Relaxed point defects in NaPtRhSi (Cmcm)

Each is one defect in a periodic cell, named by the atoms that it adds and removes. Nearby atoms may have rearranged, and its site needn't be the most stable one. Unless it was free, the lattice is the bulk crystal's, which may come from another functional.

One interstitial He atom (HeNa12Pt12Rh12Si12), relaxed in r2SCAN with the lattice free:
49
Lattice="-4.1405 0.0143 -8.1828 2.0481 8.2824 4.088 8.251 -0.0184 -8.168" pbc="T T T"
Pt 2.06 0.691 -13.485
Rh 4.152 4.079 -13.303
Na 3.942 1.747 -11.296
Rh 2.071 4.103 -11.259
Rh 6.214 4.072 -11.255
Si 4.137 5.273 -11.289
Pt 6.058 0.662 -9.718
Na 6.031 6.639 -9.65
Na 2.137 6.678 -9.255
Pt 2.071 0.707 -9.221
Si 6.197 2.868 -9.215
Si 2.083 2.957 -9.189
Rh 0.024 4.11 -9.195
Rh 4.151 4.114 -9.225
Pt -1.93 0.699 -9.03
Pt 4.383 7.513 -7.257
Na 4.138 1.531 -7.246
Na 8.294 1.483 -7.182
Rh -2.026 4.101 -7.16
Rh 2.108 4.132 -7.161
Rh 6.216 4.089 -7.186
Si 8.307 5.161 -7.176
Si 0.048 5.27 -7.153
Si 4.186 5.266 -7.172
Pt 7.092 7.042 -7.218
Na 0.059 1.551 -7.042
Si -2.033 2.899 -5.117
Si 6.198 2.924 -5.148
Si 2.103 2.964 -5.124
Rh 0.024 4.103 -5.113
Rh 4.157 4.111 -5.117
Na 2.151 6.641 -5.056
Na -1.939 6.689 -5.064
Pt 2.176 0.722 -5.03
Na 6.024 6.566 -4.811
Pt -2.141 0.686 -4.646
Pt 8.236 7.526 -3.401
Na 4.249 1.552 -3.068
Rh 2.085 4.105 -3.068
Si 0.029 5.291 -3.07
Na 0.177 1.579 -3.025
Si 4.137 5.249 -3.045
Pt 4.081 7.503 -3.011
Pt 0.093 7.547 -2.789
Rh 0.033 4.062 -1.052
Si 2.114 2.924 -1.035
Na 2.138 6.654 -0.949
He 1.801 7.529 1.095
Pt 4.407 7.49 1.13
